Relaxed surfaces of Cu4GaP10 (R3m)

Miller indices refer to the conventional cell with roughly a = 7.1 Å, c = 17.6 Å. A slab's termination, or an adsorbate's site, needn't be the most stable one. Unless it was free, the lattice is the bulk crystal's, which may come from another functional.

A (0001) slab with CO added as an adsorbate (1 C, 8 Cu, 2 Ga, 1 O and 20 P atoms), relaxed in RPBE with the first 19 atoms held:
32
Lattice="7.1956 0 0 -3.5978 6.2315 0 0 0 23.8145" pbc="T T F"
P 0 0 5.622
Cu 3.598 0.423 6.229
Cu 2.165 2.904 6.229
Cu 5.031 2.904 6.229
P 0 2.041 6.467
P -1.83 5.211 6.467
P 1.83 5.211 6.467
Ga 3.598 2.077 8.049
P 0 2.049 8.723
P -1.823 5.207 8.723
P 1.823 5.207 8.723
P 1.778 1.027 9.533
P 5.418 1.027 9.533
Cu 0 4.154 9.526
P 3.598 4.178 9.533
P 0 4.154 11.782
Cu 1.445 0.834 11.875
Cu 5.751 0.834 11.875
Cu 3.598 4.564 11.875
P 3.598 0.032 12.497
P 1.826 3.1 12.499
P 5.369 3.1 12.499
Ga 0 0 14.022
P -1.756 3.14 14.71
P 1.757 3.141 14.709
P -0.001 6.183 14.708
P 0.001 2.06 15.513
P -1.814 5.202 15.513
P 1.814 5.203 15.513
Cu 3.598 2.077 15.591
C 3.588 2.059 17.472
O 3.579 2.039 18.618

A (0001) slab with CO added as an adsorbate (1 C, 8 Cu, 2 Ga, 1 O and 20 P atoms), relaxed in RPBE with the first 19 atoms held:
32
Lattice="7.1956 0 0 -3.5978 6.2315 0 0 0 23.8145" pbc="T T F"
P 0 2.058 5.78
P -1.816 5.203 5.78
P 1.816 5.203 5.78
Cu 3.598 2.077 6.175
P -1.714 3.165 6.613
P 1.714 3.165 6.613
P 0 6.134 6.613
Ga 0 0 7.29
P 3.598 0.019 8.833
P 1.815 3.106 8.833
P 5.381 3.106 8.833
Cu 1.445 0.834 9.439
Cu 5.751 0.834 9.439
Cu 3.598 4.564 9.439
P 0 4.154 9.533
P 1.778 1.027 11.782
P 5.418 1.027 11.782
Cu 0 4.154 11.788
P 3.598 4.178 11.782
P 0.007 2.053 12.642
P -1.809 5.199 12.642
P 1.823 5.199 12.642
Ga 3.558 2.1 13.073
P 0.063 2.031 14.869
P -1.788 5.187 14.868
P 1.87 5.162 14.869
Cu 3.659 0.435 15.01
Cu 5.05 2.846 15.01
Cu 2.295 2.83 15.325
P -3.565 6.213 15.702
C 2.798 2.54 17.103
O 3.114 2.36 18.196

A (0001) slab (8 Cu, 2 Ga and 20 P atoms), relaxed in RPBE with the first 19 atoms held:
30
Lattice="7.1956 0 0 -3.5978 6.2315 0 0 0 23.8145" pbc="T T F"
P 0 0 5.622
Cu 3.598 0.423 6.229
Cu 2.165 2.904 6.229
Cu 5.031 2.904 6.229
P 0 2.041 6.467
P -1.83 5.211 6.467
P 1.83 5.211 6.467
Ga 3.598 2.077 8.049
P 0 2.049 8.723
P -1.823 5.207 8.723
P 1.823 5.207 8.723
P 1.778 1.027 9.533
P 5.418 1.027 9.533
Cu 0 4.154 9.526
P 3.598 4.178 9.533
P 0 4.154 11.782
Cu 1.445 0.834 11.875
Cu 5.751 0.834 11.875
Cu 3.598 4.564 11.875
P 3.598 0.022 12.503
P 1.818 3.105 12.504
P 5.378 3.105 12.504
Ga 0 0 14.021
P -1.713 3.166 14.72
P 1.713 3.166 14.719
P 0 6.133 14.718
Cu 3.598 2.077 15.164
P 0 2.051 15.547
P -1.822 5.207 15.547
P 1.822 5.207 15.547
